Relaxed crystal structures

CuIn2 (I4/mcm), relaxed in r2SCAN:
{"group": "I4/mcm", "cell": {"a": 6.64, "c": 5.302}, "sites": [["Cu", "4a", 0, 0, 0.25], ["In", "8h", 0.1631, 0.6631, 0]]}

Cu2In (P63/mmc), relaxed in r2SCAN:
{"group": "P6_3/mmc", "cell": {"a": 4.405, "c": 5.31}, "sites": [["Cu", "2a", 0, 0, 0], ["Cu", "2d", "1/3", "2/3", 0.75], ["In", "2c", "1/3", "2/3", 0.25]]}

Cu2In (Fd-3m), relaxed in r2SCAN:
{"group": "Fd-3m", "origin": 2, "cell": {"a": 7.051}, "sites": [["In", "8a", 0.125, 0.125, 0.125], ["Cu", "16d", 0.5, 0.5, 0.5]]}

CuIn2 (Fm-3m), relaxed in r2SCAN:
{"group": "Fm-3m", "cell": {"a": 6.295}, "sites": [["Cu", "4a", 0, 0, 0], ["In", "8c", 0.25, 0.25, 0.25]]}

CuIn4 (Im-3m), relaxed in r2SCAN:
{"group": "Im-3m", "cell": {"a": 6.232}, "sites": [["Cu", "2a", 0, 0, 0], ["In", "8c", 0.25, 0.25, 0.25]]}

CuIn3 (P4/mmm), relaxed in r2SCAN:
{"group": "P4/mmm", "cell": {"a": 3.155, "c": 8.628}, "sites": [["Cu", "1a", 0, 0, 0], ["In", "2h", 0.5, 0.5, 0.1988], ["In", "1b", 0, 0, 0.5]]}

CuIn6 (P4/mmm), relaxed in r2SCAN:
{"group": "P4/mmm", "cell": {"a": 4.465, "c": 8.45}, "sites": [["Cu", "1a", 0, 0, 0], ["In", "4i", 0, 0.5, 0.191], ["In", "1b", 0, 0, 0.5], ["In", "1d", 0.5, 0.5, 0.5]]}

Cu3In (Fm-3m), relaxed in r2SCAN:
{"group": "Fm-3m", "cell": {"a": 6.048}, "sites": [["Cu", "4a", 0, 0, 0], ["Cu", "8c", 0.25, 0.25, 0.25], ["In", "4b", 0.5, 0.5, 0.5]]}

CuIn (P213), relaxed in r2SCAN:
{"group": "P2_13", "cell": {"a": 5.165}, "sites": [["Cu", "4a", 0.1461, 0.1461, 0.1461], ["In", "4a", 0.8458, 0.8458, 0.8458]]}

CuIn3 (Cmcm), relaxed in r2SCAN:
{"group": "Cmcm", "cell": {"a": 4.455, "b": 17.699, "c": 4.531}, "sites": [["Cu", "4c", 0, 0.34, 0.25], ["In", "4c", 0, 0.7523, 0.25], ["In", "4c", 0, 0.9351, 0.25], ["In", "4c", 0, 0.576, 0.25]]}
